Relaxed point defects in Ag2HgGeSeS3 (Cm)

Each is one defect in a periodic cell, named by the atoms that it adds and removes. Nearby atoms may have rearranged, and its site needn't be the most stable one. Unless it was free, the lattice is the bulk crystal's, which may come from another functional.

Cd in place of one Ag atom (Ag11CdGe6Hg6S18Se6, charge +1), loosely relaxed in r2SCAN:
48
Lattice="-8.0714 3.9876 5.8856 8.1866 -3.9876 5.8983 8.129 7.9752 0.0064" pbc="T T T"
S 2.073 2.173 1.483
S 6.177 6.189 1.481
Ge 1.96 3.999 2.849
Hg 1.902 -0.098 2.91
Hg 5.941 3.983 2.876
Ge 6.066 7.953 2.855
S 0.146 3.98 4.142
S 8.267 3.985 4.138
S 4.237 7.975 4.127
S 4.226 -0.003 4.151
Se 7.901 0.087 4.374
Se -4.328 3.952 4.406
Se 3.777 3.976 4.383
Se 11.894 3.991 4.43
Se -0.257 7.937 4.387
Se 7.871 7.978 4.404
Cd 8.241 -2.078 5.844
Ag 4.214 -1.781 5.907
Ag 4.217 1.793 5.895
Ag 12.38 1.794 5.905
Ag 0.181 2.193 5.893
Ag 0.173 5.752 5.916
Ag 8.303 5.765 5.894
Ag -3.891 6.144 5.89
Ag 4.26 6.18 5.876
Ag 4.254 9.721 5.916
Ag 0.165 10.109 5.881
Ag 8.322 2.27 5.955
S 6.207 -2.184 7.391
S 2.149 1.783 7.391
S 10.301 1.779 7.38
S -1.891 2.183 7.386
S 6.204 2.233 7.36
S -1.911 5.752 7.381
S 6.23 5.78 7.387
S 2.17 6.198 7.363
S 10.267 6.209 7.398
S 2.161 9.733 7.359
Ge -2.04 3.967 8.732
Hg 2.041 4.005 8.726
Ge 2.025 7.964 8.748
Hg 5.92 7.96 8.742
Ge 2.052 0.008 8.76
Hg 6.019 0.103 8.81
Ge 6.106 3.998 8.755
Hg 10.087 3.996 8.776
S 0.201 -0.005 10.061
S 4.298 3.978 10.066
